Relaxed point defects in In2Sc4O9 (P-3c1)

Each is one defect in a periodic cell, named by the atoms that it adds and removes. Nearby atoms may have rearranged, and its site needn't be the most stable one. Unless it was free, the lattice is the bulk crystal's, which may come from another functional.

O in place of one In atom (In15O73Sc32, charge -4, atomic moments summing to 0.9 μB), loosely relaxed in r2SCAN:
120
Lattice="10.7772 0 0 5.3886 9.3333 0 0 0 14.3528" pbc="T T T"
In 5.403 3.065 0.348
In 13.44 7.773 0.348
In 8.12 7.805 0.357
O 11.536 7.669 1.244
O 8.919 0.142 1.264
O 3.577 0.179 1.259
O 1.184 1.382 1.325
O 6.451 1.471 1.253
O 3.494 2.965 1.266
O 6.227 4.824 1.251
O 11.69 4.998 1.294
O 3.796 6.192 1.257
O 9.167 6.203 1.263
O 6.188 7.614 1.255
O 8.712 2.897 1.367
Sc 0.017 0.029 2.082
Sc 8.134 4.614 2.066
Sc 13.434 4.654 2.074
Sc 10.781 9.319 2.122
Sc 2.675 1.523 2.718
Sc 8.077 1.552 2.731
Sc 5.402 6.206 2.731
Sc 10.816 6.208 2.693
O 4.586 1.385 3.639
O 9.967 1.369 3.641
O 1.898 3.254 3.63
O 4.33 4.666 3.631
O 9.708 4.664 3.622
O 7.273 6.052 3.63
O 12.679 6.063 3.646
O 4.594 7.895 3.64
O 9.971 7.918 3.633
O 12.398 9.298 3.639
O 7.266 3.248 3.652
O 7.024 9.301 3.656
Sc 10.779 3.097 4.431
Sc 5.387 3.094 4.467
Sc 8.1 7.747 4.481
Sc 13.482 7.762 4.481
Sc 8.09 4.647 5.077
Sc 2.692 4.65 5.081
Sc 5.403 9.313 5.086
Sc 10.786 9.306 5.092
O 6.162 1.674 5.97
O 11.557 1.684 5.961
O 3.785 3.131 5.966
O 9.18 3.132 5.968
O 6.236 4.449 5.962
O 11.614 4.474 5.971
O 8.869 6.334 5.986
O 14.234 6.344 5.981
O 6.494 7.808 5.974
O 11.873 7.801 5.984
O 8.938 9.112 5.981
O 14.321 9.13 5.979
In 2.711 1.517 6.84
In 8.086 1.534 6.848
In 5.395 6.202 6.807
In 10.789 6.211 6.907
In 5.386 3.077 7.553
In 10.795 3.095 7.551
In 8.1 7.742 7.582
In 13.477 7.766 7.573
O 6.967 6.135 8.339
O 1.877 0.164 8.419
O 7.243 0.168 8.435
O 4.322 1.467 8.418
O 9.694 1.503 8.406
O 1.966 2.936 8.366
O 7.31 2.924 8.41
O 4.58 4.84 8.38
O 12.38 6.188 8.441
O 4.645 7.629 8.388
O 10.019 7.606 8.449
O 9.956 4.814 8.458
Sc 2.707 4.66 9.238
Sc 0.02 0.003 9.288
Sc 8.06 4.646 9.263
Sc 10.781 9.281 9.343
Sc 2.685 1.581 9.947
Sc 5.412 6.211 9.893
Sc 8.11 1.55 9.951
Sc 10.734 6.083 10.121
O 8.654 6.209 10.531
O 12.019 4.528 10.633
O 0.816 1.385 10.748
O 3.614 3.26 10.7
O 6.439 4.639 10.745
O 3.532 6.099 10.728
O 6.213 7.918 10.735
O 14.541 9.265 10.703
O 3.781 0.023 10.799
O 6.228 1.365 10.799
O 8.865 3.28 10.756
O 11.567 7.887 10.824
Sc 8.093 7.799 11.642
Sc 5.427 3.086 11.655
Sc 13.466 7.773 11.657
Sc 10.745 3.172 11.944
O 10.231 5.258 12.105
Sc 2.729 4.666 12.198
Sc 8.145 4.7 12.23
Sc 5.409 9.302 12.229
Sc 10.783 9.324 12.361
O 9.968 1.548 12.964
O 12.474 3.198 13.02
O 4.553 1.692 13.148
O 6.984 3.132 13.123
O 4.576 4.481 13.121
O 7.318 6.384 13.119
O 12.741 6.357 13.13
O 15.094 7.784 13.122
O 7.251 9.163 13.138
O 12.675 9.195 13.141
O 9.707 7.808 13.172
O 9.547 4.053 13.614
In 10.762 5.998 14.017
In 5.404 6.208 14.025
In 2.552 1.64 14.064
In 8.236 1.654 14.059

Sc in place of one O atom (In16O71Sc33, charge +1, atomic moments summing to 1.7 μB), loosely relaxed in r2SCAN:
120
Lattice="10.7772 0 0 5.3886 9.3333 0 0 0 14.3528" pbc="T T T"
Sc 10.712 0.147 0.001
In 10.732 3.134 0.342
In 5.451 3.078 0.355
In 8.108 7.774 0.365
In 13.417 7.808 0.37
O 3.542 0.197 1.202
O 6.525 1.46 1.169
O 3.472 2.969 1.207
O 11.606 4.848 1.199
O 6.21 4.883 1.22
O 3.776 6.221 1.222
O 9.174 6.175 1.207
O 11.513 7.621 1.22
O 6.121 7.759 1.193
O 9.054 0.095 1.344
O 1.096 1.384 1.322
O 8.806 3.005 1.285
Sc 5.405 0.014 2.077
Sc 8.075 4.681 2.104
Sc 13.46 4.674 2.069
Sc 5.416 9.309 2.533
Sc 8.07 1.581 2.643
Sc 2.721 1.566 2.732
Sc 5.369 6.192 2.729
Sc 10.768 6.232 2.724
O 4.601 1.407 3.563
O 7.259 3.277 3.581
O 12.645 3.271 3.559
O 4.302 4.665 3.563
O 9.694 4.687 3.594
O 7.257 6.102 3.581
O 12.666 6.08 3.562
O 9.954 7.937 3.581
O 12.402 9.326 3.562
O 9.91 1.392 3.726
O 1.667 0.071 3.767
O 4.646 7.856 3.758
Sc 5.391 3.115 4.437
Sc 10.762 3.132 4.458
Sc 8.1 7.777 4.492
Sc 13.459 7.783 4.46
Sc 5.391 0.008 5.057
Sc 8.072 4.674 5.07
Sc 13.46 4.676 5.058
Sc 10.774 0.018 5.297
O 6.135 1.716 5.931
O 3.779 3.165 5.923
O 6.214 4.486 5.925
O 11.607 4.5 5.925
O 8.842 6.371 5.948
O 11.86 7.824 5.923
O 11.547 1.742 5.998
O 9.165 3.189 5.955
O 14.201 6.361 5.951
O 6.493 7.824 6.015
O 8.952 9.145 5.97
O 14.279 9.155 5.994
In 2.721 1.568 6.799
In 8.053 1.595 6.791
In 5.364 6.212 6.782
In 10.77 6.238 6.793
In 5.377 3.128 7.513
In 10.78 3.158 7.53
In 13.429 7.794 7.534
In 8.091 7.772 7.553
O 9.664 1.548 8.346
O 4.605 7.627 8.341
O 1.864 0.214 8.365
O 7.209 0.219 8.38
O 4.288 1.548 8.411
O 1.931 2.998 8.39
O 7.297 2.982 8.397
O 4.545 4.865 8.385
O 9.93 4.881 8.397
O 6.983 6.169 8.375
O 12.361 6.198 8.392
O 10.015 7.658 8.398
Sc 10.755 0.013 9.061
Sc 8.072 4.679 9.248
Sc 13.471 4.693 9.242
Sc 5.375 0.034 9.265
Sc 5.383 6.218 9.849
Sc 2.682 1.594 9.873
Sc 8.067 1.577 9.862
Sc 10.755 6.262 9.86
O 6.266 7.933 10.615
O 14.49 9.26 10.596
O 11.502 1.493 10.653
O 3.503 3.292 10.729
O 6.459 4.687 10.738
O 11.859 4.724 10.731
O 8.873 6.103 10.738
O 11.558 7.948 10.747
O 3.737 0.038 10.766
O 6.207 1.41 10.767
O 8.893 3.28 10.756
O 14.291 6.091 10.756
Sc 5.385 3.127 11.602
Sc 10.813 3.249 11.568
Sc 8.097 7.79 11.613
Sc 13.408 7.775 11.614
Sc 16.15 9.309 11.799
Sc 2.73 4.687 12.23
Sc 8.053 4.713 12.224
Sc 5.377 0.016 12.253
O 12.412 3.143 13.019
O 9.934 4.522 13.046
O 4.634 1.721 13.101
O 6.958 3.226 13.096
O 4.542 4.476 13.117
O 7.286 6.416 13.109
O 12.728 6.363 13.123
O 9.652 7.833 13.109
O 15.154 7.917 13.136
O 12.571 9.058 13.116
O 7.117 9.206 13.137
In 8.256 1.621 13.647
In 2.734 1.606 13.978
In 5.365 6.194 13.988
In 10.78 6.235 13.974

Sc in place of one O atom (In16O71Sc33, charge +3), loosely relaxed in r2SCAN:
120
Lattice="10.7772 0 0 5.3886 9.3333 0 0 0 14.3528" pbc="T T T"
Sc 5.38 9.287 0.044
In 5.452 3.064 0.361
In 10.751 3.194 0.384
In 8.137 7.746 0.382
In 13.39 7.799 0.38
O 3.487 0.211 1.194
O 0.945 1.411 1.186
O 6.562 1.452 1.153
O 3.453 2.965 1.195
O 6.216 4.882 1.214
O 11.635 4.888 1.195
O 3.803 6.241 1.199
O 9.188 6.151 1.198
O 11.487 7.639 1.2
O 6.14 7.797 1.227
O 9.12 0.083 1.284
O 8.869 2.98 1.278
Sc 5.393 0.021 2.07
Sc 8.083 4.676 2.108
Sc 13.477 4.692 2.072
Sc 10.781 0.019 2.634
Sc 2.739 1.593 2.728
Sc 8.051 1.589 2.667
Sc 5.379 6.194 2.739
Sc 10.774 6.243 2.731
O 4.592 1.425 3.539
O 12.635 3.278 3.532
O 12.678 6.093 3.548
O 12.4 9.326 3.537
O 7.261 3.275 3.56
O 4.306 4.673 3.553
O 9.697 4.689 3.583
O 7.268 6.107 3.561
O 9.945 7.956 3.556
O 1.663 0.107 3.747
O 9.885 1.4 3.751
O 4.649 7.877 3.761
Sc 5.392 3.126 4.442
Sc 10.765 3.151 4.471
Sc 8.099 7.789 4.485
Sc 13.453 7.787 4.47
Sc 5.386 0.011 5.055
Sc 8.078 4.685 5.074
Sc 13.463 4.684 5.058
Sc 10.769 0.025 5.37
O 6.131 1.719 5.92
O 3.781 3.174 5.915
O 6.218 4.487 5.918
O 11.608 4.509 5.919
O 8.847 6.383 5.933
O 14.202 6.367 5.947
O 11.855 7.828 5.915
O 11.552 1.754 6.003
O 9.166 3.2 5.954
O 6.492 7.821 6.01
O 8.948 9.15 5.955
O 14.271 9.161 6.005
In 2.73 1.576 6.794
In 8.044 1.607 6.784
In 5.363 6.205 6.781
In 10.769 6.241 6.793
In 5.377 3.128 7.51
In 10.783 3.171 7.53
In 8.096 7.765 7.545
In 13.419 7.79 7.534
O 1.867 0.211 8.346
O 9.659 1.56 8.337
O 4.599 7.622 8.339
O 7.21 0.218 8.385
O 4.289 1.551 8.417
O 1.93 2.995 8.398
O 7.292 2.982 8.404
O 4.543 4.858 8.401
O 9.928 4.884 8.408
O 6.982 6.165 8.378
O 12.364 6.191 8.402
O 10.014 7.655 8.404
Sc 10.754 0.024 8.986
Sc 5.375 0.032 9.262
Sc 8.069 4.678 9.25
Sc 13.467 4.682 9.251
Sc 8.055 1.574 9.847
Sc 5.377 6.202 9.838
Sc 2.687 1.581 9.861
Sc 10.764 6.261 9.855
O 11.498 1.474 10.644
O 6.287 7.945 10.583
O 14.513 9.266 10.61
O 3.745 0.033 10.78
O 6.206 1.406 10.772
O 3.466 3.272 10.774
O 8.873 3.265 10.774
O 6.455 4.696 10.765
O 11.853 4.718 10.755
O 3.519 6.073 10.791
O 8.89 6.082 10.765
O 11.565 7.946 10.766
Sc 10.782 3.234 11.528
Sc 5.377 3.121 11.599
Sc 8.138 7.767 11.596
Sc 13.411 7.766 11.601
Sc 5.408 9.26 11.722
Sc 2.693 4.66 12.246
Sc 8.044 4.695 12.241
Sc 5.408 0.028 12.256
O 4.635 1.712 13.109
O 12.283 3.096 13.098
O 6.975 3.188 13.106
O 4.517 4.442 13.126
O 9.93 4.469 13.09
O 7.283 6.434 13.127
O 12.733 6.38 13.123
O 9.647 7.85 13.117
O 15.204 7.946 13.122
O 12.652 9.117 13.119
O 7.033 9.25 13.117
In 8.295 1.628 13.718
In 2.739 1.603 13.963
In 5.361 6.142 13.972
In 10.776 6.233 13.961

Sc in place of one O atom (In16O71Sc33, charge +5), relaxed in r2SCAN:
120
Lattice="10.7772 0 0 5.3886 9.3333 0 0 0 14.3528" pbc="T T T"
In 5.332 3.135 0.405
In 8.08 7.777 0.385
In 13.47 7.759 0.37
In 10.822 3.232 0.831
O 8.925 0.217 1.136
O 1.037 1.475 1.186
O 8.819 2.924 1.226
O 6.209 4.854 1.238
O 3.808 6.198 1.228
O 6.162 7.615 1.235
O 11.55 7.68 1.25
O 3.51 0.182 1.261
O 6.414 1.55 1.318
O 3.436 2.95 1.267
O 11.682 4.994 1.282
O 9.181 6.207 1.261
Sc 2.758 4.695 2.125
Sc 8.055 4.699 2.089
Sc 5.368 9.29 2.088
Sc 10.746 9.33 2.148
Sc 2.702 1.531 2.77
Sc 8.04 1.557 2.81
Sc 5.397 6.228 2.763
Sc 10.797 6.266 2.791
O 9.971 1.385 3.52
O 12.634 3.28 3.507
O 9.7 4.633 3.493
O 6.999 0.005 3.634
O 7.24 3.274 3.591
O 4.313 4.669 3.622
O 7.284 6.057 3.604
O 12.694 6.096 3.612
O 9.967 7.94 3.64
O 15.339 7.94 3.591
O 6.998 9.294 3.576
O 4.545 1.391 3.651
Sc 10.77 3.098 4.26
Sc 5.372 3.102 4.48
Sc 8.078 7.772 4.47
Sc 13.47 7.783 4.481
Sc 2.704 4.682 5.071
Sc 8.054 4.66 5.061
Sc 5.391 9.303 5.056
Sc 10.764 9.328 5.116
O 11.649 1.691 5.809
O 9.115 3.048 5.806
O 11.551 4.571 5.797
O 6.113 1.694 6.005
O 3.74 3.17 6.019
O 6.233 4.456 5.984
O 8.84 6.313 6.003
O 14.225 6.356 5.984
O 6.468 7.813 5.977
O 11.879 7.845 6.005
O 8.926 9.099 6.011
O 14.351 9.153 6.019
In 2.723 1.515 6.837
In 8.038 1.526 6.829
In 5.383 6.198 6.803
In 10.773 6.259 6.818
In 10.78 3.112 7.054
In 13.456 7.74 7.545
In 8.059 7.761 7.544
In 5.398 3.095 7.554
O 12.35 6.125 8.435
O 6.974 6.172 8.448
O 4.594 7.562 8.443
O 1.837 0.194 8.453
O 7.29 0.173 8.466
O 4.247 1.539 8.473
O 9.814 1.626 8.459
O 7.347 2.929 8.455
O 12.488 2.97 8.502
O 9.995 4.62 8.487
O 4.567 4.822 8.458
O 9.983 7.561 8.46
Sc 5.352 9.225 9.191
Sc 2.745 4.656 9.274
Sc 8.028 4.685 9.272
Sc 10.765 9.316 9.263
Sc 10.729 3.033 9.628
Sc 5.379 6.16 9.922
Sc 10.788 6.268 9.926
Sc 2.731 1.492 9.971
Sc 8.006 1.5 9.96
O 6.239 7.931 10.724
O 9.206 0.003 10.783
O 6.164 1.378 10.77
O 3.453 3.252 10.81
O 11.723 4.526 10.84
O 6.508 4.607 10.772
O 8.927 5.982 10.8
O 14.231 6.023 10.77
O 11.586 7.933 10.766
O 9.173 9.298 10.774
O 11.501 1.56 10.92
O 9.071 3.158 10.882
Sc 13.457 7.772 11.643
Sc 5.37 3.075 11.653
Sc 8.16 7.716 11.652
Sc 5.475 9.114 12.132
Sc 10.876 3.275 12.165
Sc 2.776 4.691 12.316
Sc 8.048 4.654 12.302
Sc 10.771 9.329 12.279
O 4.622 1.698 13.144
O 7.001 3.106 13.123
O 4.592 4.485 13.123
O 7.313 6.363 13.108
O 12.669 6.366 13.104
O 9.687 7.8 13.123
O 15.087 7.791 13.089
O 7.249 9.155 13.095
O 12.661 9.164 13.106
O 12.401 3.21 13.361
O 9.843 4.398 13.399
In 5.407 6.227 14.042
In 2.714 1.519 14.056
In 7.888 1.536 14.149
In 10.773 6.267 14.072

Sc in place of one O atom (In16O71Sc33, charge -1), loosely relaxed in r2SCAN:
120
Lattice="10.7772 0 0 5.3886 9.3333 0 0 0 14.3528" pbc="T T T"
Sc 10.723 0.176 0.057
In 5.454 3.06 0.36
In 10.716 3.091 0.378
In 8.109 7.793 0.383
In 13.423 7.811 0.378
O 3.622 0.176 1.2
O 6.499 1.447 1.192
O 3.474 2.969 1.22
O 6.19 4.859 1.241
O 11.608 4.875 1.23
O 3.762 6.208 1.247
O 9.165 6.181 1.231
O 11.529 7.613 1.249
O 6.126 7.689 1.208
O 8.708 3.024 1.29
O 9.025 0.085 1.38
O 1.251 1.198 1.411
Sc 5.426 0.002 2.103
Sc 8.057 4.681 2.117
Sc 13.45 4.656 2.084
Sc 5.424 9.279 2.526
Sc 8.077 1.576 2.625
Sc 5.361 6.184 2.741
Sc 10.769 6.219 2.736
Sc 2.726 1.517 2.758
O 4.627 1.391 3.596
O 7.255 3.274 3.615
O 12.643 3.252 3.578
O 4.296 4.647 3.587
O 9.691 4.68 3.613
O 7.247 6.094 3.616
O 12.657 6.062 3.595
O 9.964 7.92 3.617
O 12.414 9.318 3.597
O 9.907 1.404 3.733
O 1.689 0.044 3.828
O 4.635 7.812 3.792
Sc 5.393 3.103 4.451
Sc 10.76 3.115 4.467
Sc 8.104 7.763 4.518
Sc 13.464 7.772 4.475
Sc 5.4 0.002 5.073
Sc 8.068 4.663 5.081
Sc 13.457 4.66 5.069
Sc 10.78 0.008 5.257
O 3.775 3.15 5.943
O 6.211 4.479 5.945
O 11.606 4.493 5.945
O 11.861 7.818 5.946
O 6.136 1.711 5.958
O 11.543 1.74 6.014
O 9.163 3.185 5.974
O 14.19 6.343 5.975
O 8.841 6.355 5.975
O 6.5 7.817 6.039
O 8.966 9.135 6.001
O 14.275 9.146 6.005
In 2.712 1.554 6.818
In 8.059 1.585 6.807
In 5.361 6.215 6.788
In 10.771 6.234 6.806
In 5.373 3.122 7.532
In 10.776 3.145 7.547
In 8.083 7.775 7.574
In 13.435 7.802 7.551
O 4.608 7.624 8.349
O 1.866 0.218 8.393
O 7.196 0.221 8.394
O 4.284 1.543 8.425
O 9.656 1.543 8.365
O 1.93 3.002 8.399
O 7.293 2.98 8.409
O 4.544 4.871 8.374
O 9.929 4.879 8.403
O 6.982 6.165 8.384
O 12.353 6.21 8.395
O 10.009 7.661 8.412
Sc 10.753 0.006 9.134
Sc 13.473 4.706 9.233
Sc 5.368 0.036 9.29
Sc 8.072 4.676 9.261
Sc 2.674 1.614 9.905
Sc 8.073 1.58 9.889
Sc 5.386 6.225 9.858
Sc 10.739 6.265 9.878
O 6.248 7.919 10.639
O 14.454 9.247 10.597
O 11.495 1.507 10.657
O 3.56 3.325 10.672
O 8.901 3.297 10.75
O 6.459 4.681 10.735
O 11.862 4.736 10.711
O 8.854 6.12 10.732
O 14.285 6.115 10.732
O 3.724 0.046 10.781
O 6.205 1.406 10.785
O 11.539 7.946 10.757
Sc 5.391 3.127 11.617
Sc 10.844 3.267 11.612
Sc 8.055 7.808 11.644
Sc 13.395 7.785 11.636
Sc 10.73 0.012 11.844
Sc 2.765 4.713 12.203
Sc 8.058 4.724 12.224
Sc 5.345 0.009 12.28
O 12.541 3.132 12.849
O 9.932 4.567 13.015
O 4.612 1.727 13.109
O 6.95 3.243 13.098
O 4.557 4.491 13.117
O 12.729 6.348 13.133
O 7.282 6.409 13.123
O 9.648 7.813 13.12
O 12.518 9.016 13.132
O 15.133 7.911 13.163
O 7.131 9.191 13.154
In 8.279 1.611 13.55
In 2.688 1.633 14.006
In 5.366 6.199 14.013
In 10.785 6.228 13.998

Sc in place of one O atom (In16O71Sc33, charge +2, atomic moments summing to 0.9 μB), loosely relaxed in r2SCAN:
120
Lattice="10.7772 0 0 5.3886 9.3333 0 0 0 14.3528" pbc="T T T"
Sc 10.748 0.034 0.011
In 5.446 3.073 0.359
In 10.74 3.201 0.38
In 8.125 7.758 0.365
In 13.403 7.797 0.371
O 3.498 0.209 1.206
O 0.99 1.464 1.196
O 6.545 1.468 1.163
O 3.459 2.97 1.198
O 6.216 4.875 1.216
O 11.63 4.889 1.201
O 3.789 6.228 1.213
O 9.182 6.164 1.203
O 11.498 7.641 1.207
O 6.138 7.748 1.2
O 9.05 0.101 1.296
O 8.86 2.998 1.291
Sc 5.395 0.025 2.073
Sc 8.077 4.685 2.112
Sc 13.475 4.688 2.078
Sc 5.396 9.331 2.528
Sc 2.727 1.587 2.727
Sc 8.064 1.581 2.666
Sc 5.376 6.201 2.73
Sc 10.773 6.246 2.731
O 4.588 1.423 3.549
O 12.64 3.278 3.544
O 7.263 3.278 3.571
O 4.305 4.672 3.56
O 9.697 4.695 3.59
O 7.264 6.105 3.571
O 12.671 6.089 3.559
O 9.95 7.954 3.566
O 12.395 9.331 3.552
O 1.661 0.088 3.725
O 9.902 1.401 3.719
O 4.639 7.874 3.74
Sc 5.392 3.125 4.439
Sc 10.762 3.141 4.461
Sc 8.096 7.791 4.481
Sc 13.458 7.788 4.463
Sc 5.387 0.011 5.058
Sc 8.077 4.684 5.075
Sc 13.462 4.681 5.061
Sc 10.771 0.022 5.291
O 6.135 1.719 5.924
O 3.78 3.17 5.919
O 6.215 4.49 5.922
O 11.608 4.504 5.924
O 8.846 6.382 5.94
O 14.204 6.367 5.948
O 11.856 7.828 5.921
O 11.548 1.746 5.991
O 9.166 3.194 5.953
O 6.49 7.827 6.003
O 8.945 9.151 5.958
O 14.28 9.158 5.992
In 2.72 1.574 6.797
In 8.053 1.598 6.785
In 5.365 6.214 6.784
In 10.77 6.239 6.796
In 5.379 3.127 7.51
In 10.782 3.159 7.527
In 8.091 7.771 7.544
In 13.428 7.792 7.531
O 9.664 1.549 8.345
O 1.864 0.211 8.359
O 7.211 0.216 8.38
O 4.288 1.549 8.413
O 1.929 2.994 8.398
O 7.298 2.982 8.397
O 4.543 4.858 8.398
O 9.933 4.878 8.406
O 6.984 6.165 8.377
O 12.367 6.194 8.4
O 4.601 7.622 8.35
O 10.012 7.654 8.403
Sc 10.756 0.015 9.045
Sc 5.374 0.032 9.262
Sc 8.073 4.678 9.25
Sc 13.47 4.684 9.251
Sc 8.058 1.57 9.849
Sc 5.381 6.206 9.849
Sc 2.683 1.579 9.868
Sc 10.763 6.263 9.86
O 6.288 7.921 10.604
O 14.504 9.274 10.62
O 11.507 1.48 10.661
O 3.75 0.032 10.77
O 6.203 1.41 10.764
O 3.468 3.273 10.772
O 8.878 3.264 10.767
O 6.458 4.684 10.754
O 11.854 4.717 10.751
O 3.515 6.069 10.784
O 8.892 6.081 10.76
O 11.57 7.948 10.76
Sc 10.786 3.233 11.53
Sc 5.377 3.122 11.602
Sc 8.124 7.776 11.604
Sc 13.424 7.768 11.609
Sc 5.401 9.265 11.784
Sc 2.694 4.663 12.249
Sc 8.046 4.697 12.236
Sc 5.406 0.023 12.252
O 4.636 1.713 13.105
O 12.289 3.101 13.095
O 6.971 3.192 13.103
O 4.52 4.453 13.125
O 9.931 4.476 13.087
O 7.29 6.414 13.115
O 12.719 6.373 13.12
O 9.663 7.844 13.113
O 15.159 7.898 13.125
O 12.642 9.125 13.114
O 7.118 9.212 13.126
In 8.283 1.634 13.737
In 2.742 1.601 13.969
In 5.366 6.163 13.981
In 10.772 6.238 13.968

Sc in place of one O atom (In16O71Sc33, charge +4, atomic moments summing to 0.5 μB), loosely relaxed in r2SCAN:
120
Lattice="10.7772 0 0 5.3886 9.3333 0 0 0 14.3528" pbc="T T T"
In 5.401 3.089 0.392
In 8.078 7.777 0.392
In 13.467 7.779 0.382
In 10.816 3.185 0.783
O 8.947 0.191 1.195
O 1.079 1.472 1.235
O 6.501 1.49 1.225
O 6.21 4.843 1.239
O 3.796 6.201 1.237
O 6.163 7.604 1.239
O 3.532 0.178 1.255
O 3.483 2.944 1.262
O 8.833 2.958 1.277
O 11.665 4.951 1.29
O 9.18 6.209 1.268
O 11.55 7.658 1.255
Sc 5.392 0.007 2.122
Sc 2.759 4.678 2.109
Sc 8.057 4.703 2.101
Sc 5.385 9.285 2.103
Sc 2.715 1.526 2.77
Sc 8.052 1.551 2.756
Sc 5.392 6.22 2.761
Sc 10.801 6.264 2.79
O 9.977 1.381 3.529
O 12.651 3.274 3.516
O 9.696 4.654 3.525
O 7.007 0.001 3.623
O 4.577 1.397 3.627
O 7.237 3.267 3.588
O 4.313 4.665 3.623
O 7.274 6.057 3.616
O 12.7 6.094 3.607
O 4.58 7.929 3.614
O 9.969 7.94 3.636
O 7.016 9.292 3.592
Sc 10.772 3.099 4.252
Sc 5.383 3.102 4.476
Sc 8.085 7.768 4.473
Sc 13.474 7.783 4.477
Sc 2.703 4.68 5.064
Sc 8.058 4.655 5.06
Sc 5.395 9.307 5.062
Sc 10.772 9.327 5.096
O 11.652 1.695 5.809
O 9.117 3.045 5.806
O 11.553 4.568 5.802
O 6.112 1.692 6.003
O 3.74 3.167 6.016
O 6.234 4.461 5.987
O 8.839 6.312 6.011
O 14.225 6.353 5.987
O 6.472 7.817 5.985
O 11.88 7.844 6
O 8.936 9.102 6.006
O 14.352 9.152 6.022
In 2.725 1.513 6.833
In 8.038 1.527 6.826
In 5.382 6.205 6.809
In 10.776 6.259 6.822
In 10.777 3.108 7.047
In 5.393 3.101 7.547
In 13.455 7.744 7.544
In 8.061 7.765 7.543
O 1.836 0.195 8.449
O 7.338 2.934 8.449
O 12.348 6.133 8.443
O 4.592 7.576 8.447
O 7.282 0.176 8.462
O 4.249 1.542 8.472
O 9.812 1.638 8.457
O 12.488 2.978 8.483
O 9.991 4.633 8.474
O 4.562 4.83 8.458
O 6.967 6.185 8.451
O 9.983 7.565 8.462
Sc 5.353 9.24 9.22
Sc 2.742 4.659 9.278
Sc 8.019 4.689 9.271
Sc 10.761 9.318 9.275
Sc 10.744 3.059 9.643
Sc 5.37 6.184 9.931
Sc 10.778 6.266 9.942
Sc 2.726 1.495 9.966
Sc 8.002 1.505 9.957
O 6.165 1.38 10.776
O 9.042 3.192 10.842
O 3.441 3.25 10.801
O 6.488 4.621 10.764
O 8.902 6.007 10.789
O 14.219 6.017 10.774
O 11.577 7.931 10.772
O 6.209 7.957 10.754
O 9.164 9.304 10.776
O 14.57 9.33 10.774
O 11.496 1.543 10.872
O 11.692 4.51 10.851
Sc 5.36 3.084 11.659
Sc 8.13 7.741 11.66
Sc 13.447 7.768 11.655
Sc 10.787 3.182 12.203
Sc 5.426 9.179 12.192
Sc 2.733 4.667 12.314
Sc 8.019 4.678 12.3
Sc 10.78 9.331 12.3
O 4.604 1.697 13.128
O 6.991 3.118 13.112
O 4.561 4.474 13.123
O 7.291 6.376 13.115
O 12.666 6.354 13.114
O 9.678 7.802 13.129
O 15.078 7.786 13.1
O 12.655 9.144 13.117
O 7.235 9.165 13.108
O 12.366 3.193 13.353
O 9.829 4.442 13.366
In 8.121 1.554 14.025
In 5.383 6.206 14.049
In 2.714 1.529 14.066
In 10.773 6.262 14.079

In in place of one O atom (In17O71Sc32, charge +1), loosely relaxed in r2SCAN:
120
Lattice="10.7772 0 0 5.3886 9.3333 0 0 0 14.3528" pbc="T T T"
In 8.09 7.774 0.323
In 5.283 3.178 0.403
In 13.399 7.748 0.383
In 10.837 3.285 0.501
O 3.5 0.203 1.224
O 6.463 1.567 1.204
O 3.388 2.99 1.241
O 9.18 6.18 1.212
O 11.498 7.666 1.247
O 6.22 4.875 1.265
O 11.673 4.978 1.259
O 3.796 6.219 1.261
O 6.188 7.656 1.263
O 9.02 0.007 1.428
O 1.06 1.564 1.367
O 8.959 3.011 1.371
Sc 5.38 0.046 2.089
Sc 8.097 4.68 2.123
Sc 13.496 4.717 2.151
Sc 5.489 9.263 2.364
Sc 8.113 1.577 2.678
Sc 2.71 1.602 2.766
Sc 5.418 6.201 2.76
Sc 10.778 6.274 2.76
O 7.016 0.013 3.574
O 4.596 1.427 3.586
O 7.292 3.269 3.6
O 12.66 3.3 3.611
O 4.325 4.668 3.603
O 9.725 4.703 3.615
O 7.292 6.08 3.615
O 12.676 6.104 3.609
O 9.96 7.97 3.593
O 1.67 0.052 3.707
O 9.958 1.37 3.688
O 4.672 7.887 3.723
Sc 5.416 3.116 4.462
Sc 10.77 3.117 4.461
Sc 8.105 7.784 4.492
Sc 13.492 7.806 4.46
Sc 5.406 0.01 5.071
Sc 8.099 4.671 5.088
Sc 13.473 4.675 5.105
Sc 10.786 0.021 5.215
O 6.24 4.474 5.949
O 8.861 6.374 5.95
O 11.879 7.828 5.939
O 6.156 1.706 5.956
O 11.563 1.728 5.987
O 3.797 3.162 5.951
O 9.18 3.165 5.962
O 11.62 4.49 5.95
O 14.234 6.372 5.957
O 6.503 7.827 5.999
O 8.959 9.144 5.972
O 14.309 9.154 5.995
In 2.729 1.559 6.807
In 8.076 1.575 6.819
In 5.391 6.212 6.783
In 10.783 6.231 6.794
In 5.401 3.112 7.533
In 10.795 3.138 7.527
In 8.093 7.758 7.549
In 13.453 7.769 7.533
O 1.867 0.196 8.367
O 7.259 0.184 8.42
O 4.308 1.532 8.421
O 9.686 1.541 8.386
O 7.314 2.937 8.429
O 1.932 2.961 8.41
O 4.539 4.84 8.393
O 9.937 4.856 8.392
O 7.002 6.128 8.364
O 12.382 6.162 8.392
O 4.621 7.613 8.362
O 10.02 7.631 8.397
Sc 10.763 0.004 9.09
Sc 5.4 0.001 9.252
Sc 8.086 4.641 9.254
Sc 2.693 4.655 9.264
Sc 5.379 6.172 9.835
Sc 2.694 1.547 9.872
Sc 8.093 1.532 9.918
Sc 10.787 6.219 9.85
O 6.356 7.848 10.561
O 11.553 1.395 10.724
O 11.826 4.649 10.75
O 6.464 4.657 10.718
O 11.574 7.925 10.715
O 9.166 9.318 10.708
O 14.592 9.258 10.701
O 6.217 1.416 10.821
O 8.901 3.224 10.807
O 3.451 3.257 10.771
O 8.935 5.998 10.753
O 3.499 6.061 10.762
Sc 5.33 3.155 11.611
Sc 10.813 3.151 11.602
Sc 8.192 7.711 11.57
Sc 13.415 7.772 11.624
Sc 5.598 9.096 11.876
Sc 8.07 4.679 12.241
Sc 10.706 9.329 12.226
Sc 13.452 4.671 12.257
O 7.369 9.103 12.996
O 4.606 1.719 13.134
O 12.33 3.145 13.15
O 6.752 3.434 13.131
O 12.703 6.328 13.134
O 7.281 6.387 13.077
O 9.687 7.758 13.076
O 15.1 7.912 13.13
O 12.449 8.937 13.124
O 9.933 4.407 13.157
O 4.448 4.547 13.157
In 7.7 1.684 13.656
In 2.647 1.532 13.998
In 5.383 6.241 14.03
In 10.772 6.239 13.992
In 10.054 0.744 14.088
